Relaxed structures: P-3m1 MgCl2(0001) on P-3m1 CaZn2P2(0001)

4 cells of MgCl2(0001) on 3 of CaZn2P2(0001), with [2-1-10] along [1-100]; the film is strained by −4.1% and −4.1% in the plane and +4.0% along its normal. The learned potential PET-MAD placed the film on the substrate, for up to three pairs of terminations. DFT then relaxed up to 6 Å on each side of the interface, with the rest of the substrate held and the rest of the film rigid, and the same atoms of each slab alone.

The interface (12 Ca, 32 Cl, 16 Mg, 24 P and 24 Zn atoms), relaxed in r2SCAN+rVV10:
108
Lattice="0 6.9347 0 -6.0056 -3.4673 0 0 0 64" pbc="T T F"
Zn -4.005 -2.311 7.638
Zn -2.003 1.157 7.638
Zn -0.001 4.624 7.638
P -2.005 -1.156 7.994
P -4.006 2.311 7.994
P -0.003 2.312 7.994
Ca -4.005 0 9.906
Ca -0.001 0 9.906
Ca -2.003 3.467 9.906
P -4.004 -2.312 11.677
P -2.002 1.155 11.677
P 0 4.622 11.677
Zn -2.002 -1.156 12.373
Zn -4.004 2.312 12.373
Zn 0 2.312 12.373
Zn -4.004 -2.312 14.181
Zn -2.002 1.156 14.181
Zn 0 4.623 14.181
P -2.002 -1.156 14.886
P -4.004 2.312 14.886
P 0 2.312 14.886
Ca -4.004 0 16.672
Ca 0 0 16.672
Ca -2.002 3.467 16.672
P -4.004 -2.312 18.459
P -2.002 1.156 18.459
P 0 4.623 18.459
Zn -2.002 -1.156 19.163
Zn -4.004 2.312 19.163
Zn 0 2.312 19.163
Zn -4.004 -2.312 20.971
Zn -2.002 1.156 20.971
Zn 0 4.623 20.971
P -2.002 -1.156 21.676
P -4.004 2.312 21.676
P 0 2.312 21.676
Ca -4.004 0 23.462
Ca 0 0 23.462
Ca -2.002 3.467 23.462
P -4.004 -2.312 25.249
P -2.002 1.156 25.249
P 0 4.623 25.249
Zn -2.002 -1.156 25.953
Zn -4.004 2.312 25.953
Zn 0 2.312 25.953
Zn -4.004 -2.312 27.761
Zn -2.002 1.156 27.761
Zn 0 4.623 27.761
P -2.002 -1.156 28.459
P -4.003 2.311 28.459
P 0 2.311 28.456
Ca -4.007 -0.002 30.23
Ca 0 0.004 30.23
Ca -1.998 3.465 30.23
P -4.007 -2.311 32.115
P -1.999 1.157 32.115
P 0.001 4.619 32.116
Zn -4.003 2.311 32.476
Zn 0 2.311 32.507
Zn -2.001 5.778 32.471
Cl -3.027 0.616 35.685
Cl -0.009 2.355 35.663
Cl -3 4.082 35.685
Cl -0.008 5.838 35.683
Mg -4.01 -1.117 37.103
Mg -1.017 0.622 37.1
Mg -4.013 2.356 37.11
Mg -1.007 4.095 37.1
Cl -5.017 -2.841 38.524
Cl -2.011 -1.112 38.528
Cl -5.018 0.618 38.524
Cl -2.006 2.355 38.523
Cl -3.018 0.62 41.622
Cl -0.015 2.354 41.622
Cl -3.018 4.088 41.622
Cl -0.015 5.821 41.622
Mg -4.019 -1.113 43.043
Mg -1.016 0.62 43.043
Mg -4.019 2.354 43.043
Mg -1.016 4.088 43.043
Cl -5.02 -2.847 44.464
Cl -2.017 -1.113 44.464
Cl -5.02 0.62 44.464
Cl -2.017 2.354 44.464
Cl -3.018 0.62 47.702
Cl -0.015 2.354 47.702
Cl -3.018 4.088 47.702
Cl -0.015 5.821 47.702
Mg -4.019 -1.113 49.123
Mg -1.016 0.62 49.123
Mg -4.019 2.354 49.123
Mg -1.016 4.088 49.123
Cl -5.02 -2.847 50.544
Cl -2.017 -1.113 50.544
Cl -5.02 0.62 50.544
Cl -2.017 2.354 50.544
Cl -3.018 0.62 53.628
Cl -0.015 2.354 53.628
Cl -3.018 4.087 53.628
Cl -0.015 5.821 53.628
Mg -4.02 -1.113 55.048
Mg -1.018 0.62 55.048
Mg -4.02 2.354 55.048
Mg -1.018 4.087 55.048
Cl -5.021 -2.85 56.478
Cl -2.018 -1.116 56.478
Cl -5.021 0.618 56.478
Cl -2.018 2.351 56.478

The strained slab of P-3m1 MgCl2(0001) alone (32 Cl and 16 Mg atoms), relaxed in r2SCAN+rVV10:
48
Lattice="0 6.9347 0 -6.0056 -3.4673 0 0 0 34.56" pbc="T T F"
Cl -3.011 0.625 6.878
Cl -0.007 2.359 6.878
Cl -3.011 4.092 6.878
Cl -0.008 5.827 6.878
Mg -4.012 -1.107 8.308
Mg -1.009 0.627 8.309
Mg -4.012 2.36 8.307
Mg -1.009 4.095 8.308
Cl -5.013 -2.842 9.728
Cl -2.01 -1.108 9.729
Cl -5.012 0.625 9.728
Cl -2.01 2.358 9.728
Cl -3.016 0.624 12.827
Cl -0.013 2.358 12.827
Cl -3.016 4.091 12.827
Cl -0.013 5.825 12.827
Mg -4.017 -1.11 14.248
Mg -1.014 0.624 14.248
Mg -4.017 2.358 14.248
Mg -1.014 4.091 14.248
Cl -5.018 -2.843 15.669
Cl -2.015 -1.11 15.669
Cl -5.018 0.624 15.669
Cl -2.015 2.358 15.669
Cl -3.016 0.624 18.906
Cl -0.013 2.358 18.906
Cl -3.016 4.091 18.906
Cl -0.013 5.825 18.906
Mg -4.017 -1.11 20.327
Mg -1.014 0.624 20.327
Mg -4.017 2.358 20.327
Mg -1.014 4.091 20.327
Cl -5.018 -2.843 21.748
Cl -2.015 -1.11 21.748
Cl -5.018 0.624 21.748
Cl -2.015 2.358 21.748
Cl -3.016 0.624 24.833
Cl -0.013 2.357 24.833
Cl -3.016 4.091 24.833
Cl -0.013 5.825 24.833
Mg -4.018 -1.11 26.253
Mg -1.015 0.624 26.253
Mg -4.018 2.357 26.253
Mg -1.015 4.091 26.253
Cl -5.018 -2.846 27.682
Cl -2.015 -1.112 27.682
Cl -5.018 0.621 27.682
Cl -2.015 2.355 27.682
